Relaxed structures: Si0.125Ge0.875/GaP0.3125Sb0.6875 on In0.232Ga0.768As(110)

Each layer is strained to the substrate's lattice, and an alloy is one quasirandom cell.

Bulk Si0.125Ge0.875, strained in its (110) plane (28 Ge and 4 Si atoms), relaxed in r2SCAN+rVV10:
32
Lattice="8.1346 0 0 0 11.504 0 0 0 7.8769" pbc="T T T"
Si 0.005 0.021 1.011
Ge 2.029 4.32 0.989
Ge 6.106 4.317 0.989
Ge 0.005 5.749 0.985
Ge 4.063 5.742 0.989
Ge 2.002 10.109 0.99
Ge 6.133 10.105 0.99
Ge 4.063 11.501 0.985
Si 0.009 1.424 2.937
Ge 4.059 1.449 2.962
Ge 6.133 2.829 2.955
Ge 2.001 2.858 2.976
Ge 0.009 7.201 2.963
Ge 4.058 7.207 2.958
Ge 2.029 8.648 2.977
Ge 6.106 8.617 2.956
Si 2.024 4.308 4.917
Ge 6.111 4.312 4.918
Ge 0.03 5.718 4.923
Ge 4.038 5.712 4.917
Si 2.03 10.08 4.919
Ge 6.104 10.082 4.92
Ge 0.029 11.49 4.896
Ge 4.038 11.471 4.922
Ge 0.009 1.427 6.91
Ge 4.058 1.45 6.884
Ge 2.028 2.884 6.869
Ge 6.105 2.853 6.89
Ge 0.009 7.201 6.883
Ge 4.058 7.206 6.888
Ge 6.11 8.623 6.892
Ge 2.024 8.654 6.87

Bulk GaP0.3125Sb0.6875, strained in its (110) plane (16 Ga, 5 P and 11 Sb atoms), relaxed in r2SCAN+rVV10:
32
Lattice="8.1346 0 0 0 11.504 0 0 0 8.4721" pbc="T T T"
Ga 4.087 0.048 1.061
P 2.032 4.317 1.122
P 6.106 4.296 1.096
Ga 8.125 5.551 1.08
Sb 2.022 10.039 1.112
Sb 6.112 10.038 1.118
Ga 8.109 0.15 1.239
Ga 4.087 5.628 1.198
Ga 1.899 2.914 3.041
P 8.105 1.566 3.142
Sb 4.075 1.533 3.151
Ga 6.209 3.007 3.161
P 4.102 7.028 3.156
Sb 8.125 7.071 3.167
Ga 2.202 8.44 3.176
Ga 5.955 8.472 3.158
Ga 0.005 0.185 5.098
Ga 4.202 5.71 5.141
P 6.095 4.286 5.247
Sb 2.028 10.047 5.23
Sb 6.106 10.062 5.231
Ga 4.06 0.102 5.296
Sb 2.031 4.278 5.275
Ga 7.987 5.643 5.295
Sb 4.091 1.537 7.443
Sb 8.117 1.507 7.429
Ga 6.098 3.141 7.414
Sb 4.094 7.071 7.419
Sb 8.111 7.058 7.44
Ga 2.014 8.618 7.403
Ga 6.125 8.664 7.422
Ga 2.041 3.049 7.592

A superlattice of the two layers (32 Ga, 56 Ge, 10 P, 22 Sb and 8 Si atoms), relaxed in r2SCAN:
128
Lattice="8.1346 0 0 0 11.504 0 0 0 32.698" pbc="T T T"
Ge 6.111 4.34 0.948
Ge 2.026 4.346 1.03
Ge 1.994 10.136 1.002
Si 8.131 0.028 1.088
Ge 4.07 5.727 1.075
Ge 8.133 5.727 1.143
Ge 6.144 10.146 1.056
Ge 4.074 11.483 1.121
Ge 6.131 2.864 2.94
Si 0.014 1.483 2.967
Ge 4.053 1.506 3.021
Ge 2.002 2.909 3.025
Ge 0.014 7.267 3.031
Ge 4.055 7.271 2.985
Ge 2.028 8.71 3.01
Ge 6.109 8.661 3.006
Ge 0.029 0.034 4.927
Ge 6.111 4.351 4.921
Ge 4.037 5.756 4.94
Ge 4.039 0.011 4.969
Si 2.026 4.353 4.965
Ge 0.032 5.756 4.963
Si 2.03 10.128 4.959
Ge 6.105 10.127 4.964
Ge 0.009 1.477 6.947
Ge 4.059 1.5 6.922
Ge 2.03 2.932 6.92
Ge 6.105 2.904 6.921
Ge 0.009 7.235 6.919
Ge 4.059 7.242 6.922
Ge 2.023 8.692 6.903
Ge 6.113 8.661 6.929
Ge 4.065 0.037 8.886
Si 0.005 0.065 8.924
Ge 2.029 4.355 8.93
Ge 6.107 4.353 8.924
Ge 0.006 5.79 8.898
Ge 4.062 5.786 8.915
Ge 2.001 10.155 8.891
Ge 6.136 10.151 8.892
Si 0.009 1.447 10.87
Ge 4.06 1.467 10.871
Ge 6.132 2.848 10.902
Ge 2.004 2.874 10.914
Ge 0.009 7.26 10.855
Ge 4.06 7.267 10.879
Ge 2.027 8.711 10.886
Ge 6.108 8.68 10.862
Si 2.025 4.366 12.825
Ge 0.033 5.75 12.778
Ge 4.036 5.747 12.822
Si 2.029 10.127 12.846
Ge 6.106 10.127 12.843
Ge 0.029 0.049 12.866
Ge 4.038 0.024 12.854
Ge 6.11 4.367 12.856
Ge 6.115 8.503 14.685
Ge 2.019 8.562 14.689
Ge 4.048 1.536 14.798
Ge 2.035 2.968 14.799
Ge 0.017 7.117 14.781
Ge 0.017 1.519 14.885
Ge 6.098 2.921 14.862
Ge 4.051 7.128 14.857
Ga 4.066 0.065 16.688
Ga 0 5.58 16.68
P 2.025 4.274 16.797
Sb 6.1 10.018 16.811
Ga 8.124 0.159 16.919
P 6.114 4.273 16.853
Ga 4.075 5.652 16.855
Sb 2.028 10.009 16.878
Ga 1.901 2.864 18.735
Sb 4.085 1.475 18.85
P 8.102 1.514 18.873
Ga 6.213 2.974 18.909
P 4.109 6.97 18.882
Sb 8.113 7.009 18.856
Ga 2.199 8.367 18.911
Ga 5.95 8.438 18.862
Ga 0.005 0.141 20.824
Ga 4.203 5.67 20.871
Sb 6.106 10.018 20.945
Ga 4.057 0.056 21.008
Sb 2.032 4.235 20.97
P 6.094 4.245 20.984
Ga 7.986 5.603 21.004
Sb 2.025 9.999 20.95
Sb 8.116 1.455 23.149
Ga 6.099 3.086 23.134
Sb 4.095 7.034 23.14
Ga 2.013 8.577 23.127
Ga 6.126 8.625 23.142
Sb 4.089 1.484 23.163
Sb 8.111 7.017 23.156
Ga 2.038 3 23.29
Ga 4.084 0.005 25.266
P 2.031 4.273 25.286
P 6.107 4.255 25.268
Ga 8.125 5.509 25.271
Sb 2.021 9.993 25.312
Sb 6.111 9.99 25.321
Ga 8.109 0.105 25.428
Ga 4.087 5.578 25.373
Ga 1.899 2.884 27.208
P 8.107 1.531 27.318
Ga 6.212 2.975 27.32
P 4.098 6.97 27.333
Sb 4.076 1.5 27.357
Sb 8.127 7.014 27.376
Ga 2.203 8.383 27.369
Ga 5.952 8.409 27.357
Ga 0.003 0.101 29.234
Ga 4.202 5.681 29.333
P 6.101 4.249 29.394
Sb 2.027 9.985 29.423
Sb 6.106 9.994 29.428
Ga 4.062 0.031 29.484
Sb 2.031 4.232 29.453
Ga 7.991 5.617 29.539
Ga 6.108 3.097 31.518
Sb 8.107 1.41 31.56
Sb 4.1 1.452 31.649
Sb 4.101 7.169 31.55
Ga 2.028 2.963 31.736
Sb 8.102 7.144 31.652
Ga 2.015 8.723 31.713
Ga 6.12 8.791 31.754
